Relaxed structures: I4/m Zr5Te4(110) on I41md TaP(001)

4 cells of Zr5Te4(110) on 10 of TaP(001), with [001] along [2-10]; the film is strained by −2.9% and −4.1% in the plane and +3.2% along its normal. The learned potential PET-MAD placed the film on the substrate, for up to three pairs of terminations. DFT then relaxed up to 6 Å on each side of the interface, with the rest of the substrate held and the rest of the film rigid, and the same atoms of each slab alone.

The interface (50 P, 50 Ta, 32 Te and 40 Zr atoms), relaxed in r2SCAN+rVV10:
172
Lattice="3.3177 6.6354 0 -13.2708 6.6354 0 0 0 40.96" pbc="T T F"
P -1.655 1.647 6.719
P -8.29 4.965 6.719
P -4.973 4.965 6.719
P -1.655 4.965 6.719
P 1.663 4.965 6.719
P -11.608 8.282 6.719
P -8.29 8.282 6.719
P -4.973 8.282 6.719
P -1.655 8.282 6.719
P -8.29 11.6 6.719
Ta -3.311 3.304 7.634
Ta 0.007 3.304 7.634
Ta -9.946 6.622 7.634
Ta -6.629 6.622 7.634
Ta -3.311 6.622 7.634
Ta 0.007 6.622 7.634
Ta -9.946 9.94 7.634
Ta -6.629 9.94 7.634
Ta -3.311 9.94 7.634
Ta -9.946 13.258 7.634
P 0.003 1.648 9.573
P -6.633 4.966 9.573
P -3.315 4.966 9.573
P 0.003 4.966 9.573
P -9.95 8.284 9.573
P -6.633 8.284 9.573
P -3.315 8.284 9.573
P 0.003 8.284 9.573
P -9.95 11.601 9.573
P -6.633 11.601 9.573
Ta -4.976 3.307 10.539
Ta -1.658 3.307 10.539
Ta -11.611 6.625 10.539
Ta -8.293 6.625 10.539
Ta -4.975 6.625 10.539
Ta -1.658 6.625 10.539
Ta 1.66 6.625 10.539
Ta -11.611 9.943 10.539
Ta -8.293 9.943 10.539
Ta -4.975 9.943 10.539
P 0 0 12.414
P -6.635 3.318 12.414
P -3.318 3.318 12.414
P 0 3.318 12.414
P -9.953 6.635 12.414
P -6.635 6.635 12.414
P -3.318 6.635 12.414
P 0 6.635 12.414
P -9.953 9.953 12.414
P -6.635 9.953 12.414
Ta -1.659 1.659 13.358
Ta -8.294 4.976 13.358
Ta -4.976 4.977 13.358
Ta -1.659 4.977 13.358
Ta 1.659 4.976 13.358
Ta -11.612 8.294 13.358
Ta -8.294 8.294 13.358
Ta -4.976 8.294 13.358
Ta -1.659 8.294 13.358
Ta -8.294 11.612 13.358
P -1.679 3.317 15.245
P 1.649 3.324 15.244
P 1.641 6.64 15.243
P -11.609 6.652 15.244
P -8.286 6.653 15.25
P -8.289 9.962 15.24
P -4.975 9.958 15.247
P -4.993 3.322 15.251
P -4.979 6.637 15.252
P -1.685 6.625 15.254
Ta -0.002 1.663 16.205
Ta -9.947 4.992 16.178
Ta -6.633 4.986 16.205
Ta -3.338 4.964 16.219
Ta -0.023 4.969 16.2
Ta -9.954 8.323 16.201
Ta -6.629 8.313 16.203
Ta -3.331 8.294 16.217
Ta -0.036 8.292 16.19
Ta -9.955 11.624 16.181
P -1.701 1.659 18.048
P -1.719 4.884 18.12
P -8.283 5.05 18.072
P 1.691 4.973 18.078
P -4.95 8.264 18.134
P -1.723 8.256 18.12
P -11.623 8.4 18.137
P -8.288 8.417 18.096
P -8.292 11.696 18.077
P -5.009 5.014 18.158
Ta -0.048 6.554 18.845
Ta -0.008 0.04 18.93
Ta -6.717 6.693 18.905
Ta -9.942 6.771 18.893
Ta -6.608 10.046 18.881
Ta -3.396 3.269 18.97
Ta -0.034 3.331 19.009
Ta -3.354 9.964 18.972
Ta -9.892 10.053 18.984
Ta -3.26 6.599 19.053
Zr -7.973 8.85 21.094
Zr -2.013 4.377 21.199
Te -0.915 1.596 21.277
Te 0.791 4.917 21.285
Zr -9.434 5.685 21.335
Zr -0.438 7.556 21.338
Te -5.088 9.651 21.306
Te -6.614 6.392 21.558
Te -8.894 11.567 21.846
Te -4.719 3.513 21.856
Te -3.138 6.84 22.018
Te -10.604 8.264 21.975
Zr 0.483 2.866 23.483
Zr 2.199 6.199 23.469
Zr -7.004 4.445 23.552
Zr -5.313 7.887 23.597
Zr -0.842 5.636 23.833
Zr -2.486 2.336 23.853
Zr -8.341 7.253 23.892
Zr -6.672 10.545 23.879
Zr -3.823 5.029 24.243
Zr -2.147 8.415 24.243
Zr -9.649 9.985 24.222
Zr -11.322 6.63 24.251
Te -0.272 1.183 25.724
Te 1.376 4.511 25.695
Te -6.09 6.13 25.752
Te -4.407 9.461 25.825
Te -4.102 3.088 26.446
Te -2.443 6.406 26.446
Te -9.908 8.065 26.446
Te -8.249 11.383 26.446
Zr -1.305 3.761 26.463
Zr -8.77 5.42 26.463
Zr 0.354 7.079 26.463
Zr -7.111 8.738 26.463
Zr -2.985 2.505 29.091
Te -0.192 3.174 29.114
Te -7.657 4.832 29.114
Zr -1.326 5.823 29.091
Te 1.467 6.491 29.114
Zr -8.791 7.481 29.091
Te -5.998 8.15 29.114
Zr -7.132 10.799 29.091
Te -3.965 5.078 29.904
Te -11.43 6.737 29.904
Te -2.306 8.395 29.904
Te -9.771 10.054 29.904
Zr -0.441 1.231 31.274
Zr 1.218 4.549 31.274
Zr -6.247 6.207 31.274
Zr -4.588 9.525 31.274
Zr -1.743 3.961 31.682
Zr -9.207 5.619 31.682
Zr -0.084 7.278 31.682
Zr -7.548 8.937 31.682
Zr -4.699 3.365 32.159
Zr -3.04 6.682 32.159
Zr -10.504 8.341 32.159
Zr -8.846 11.659 32.159
Te 0.508 2.831 33.543
Te -6.956 4.49 33.543
Te 2.167 6.149 33.543
Te -5.297 7.808 33.543
Zr -2.199 2.114 34.011
Zr -0.54 5.432 34.011
Zr -8.005 7.091 34.011
Zr -6.346 10.409 34.011
Te -3.285 4.73 34.326
Te -10.75 6.389 34.326
Te -1.626 8.048 34.326
Te -9.091 9.707 34.326

The strained slab of I4/m Zr5Te4(110) alone (32 Te and 40 Zr atoms), relaxed in r2SCAN+rVV10:
72
Lattice="3.3177 6.6354 0 -13.2708 6.6354 0 0 0 26.88" pbc="T T F"
Te -1.034 1.692 6.923
Te 0.624 5.01 6.923
Te -6.84 6.669 6.923
Te -5.182 9.986 6.923
Zr -2.142 4.32 7.188
Zr -9.607 5.979 7.188
Zr -0.483 7.638 7.188
Zr -7.948 9.296 7.188
Te -4.837 3.594 7.667
Te -3.178 6.912 7.666
Te -10.643 8.571 7.667
Te -8.984 11.888 7.667
Zr 0.416 3.04 9.106
Zr -7.049 4.699 9.106
Zr 2.075 6.358 9.106
Zr -5.39 8.017 9.106
Zr -2.583 2.467 9.541
Zr -0.924 5.785 9.541
Zr -8.389 7.444 9.541
Zr -6.73 10.762 9.541
Zr -3.905 5.202 9.93
Zr -11.37 6.861 9.93
Zr -2.247 8.52 9.93
Zr -9.711 10.179 9.93
Te -0.343 1.345 11.352
Te 1.315 4.663 11.352
Te -6.149 6.322 11.352
Te -4.49 9.64 11.352
Te -4.153 3.254 12.103
Zr -1.356 3.927 12.12
Zr -8.821 5.586 12.12
Te -2.494 6.572 12.103
Zr 0.302 7.245 12.12
Te -9.959 8.231 12.103
Zr -7.162 8.903 12.12
Te -8.3 11.548 12.103
Zr -3.036 2.671 14.748
Zr -1.378 5.989 14.748
Zr -8.842 7.647 14.748
Zr -7.184 10.965 14.748
Te -0.243 3.339 14.772
Te -7.708 4.998 14.772
Te 1.416 6.657 14.772
Te -6.049 8.316 14.772
Te -4.016 5.244 15.561
Te -11.481 6.902 15.561
Te -2.358 8.561 15.561
Te -9.822 10.22 15.561
Zr -0.493 1.397 16.931
Zr 1.166 4.715 16.931
Zr -6.298 6.373 16.931
Zr -4.64 9.691 16.931
Zr -1.794 4.127 17.339
Zr -9.259 5.785 17.339
Zr -0.135 7.444 17.339
Zr -7.6 9.103 17.339
Zr -4.75 3.531 17.816
Zr -3.091 6.848 17.816
Zr -10.556 8.507 17.816
Zr -8.897 11.825 17.816
Te 0.457 2.997 19.201
Te -7.008 4.656 19.201
Te 2.116 6.315 19.201
Te -5.349 7.974 19.201
Zr -2.25 2.28 19.669
Zr -0.592 5.598 19.669
Zr -8.056 7.257 19.669
Zr -6.397 10.575 19.669
Te -3.337 4.896 19.983
Te -10.801 6.555 19.983
Te -1.678 8.214 19.983
Te -9.143 9.873 19.983
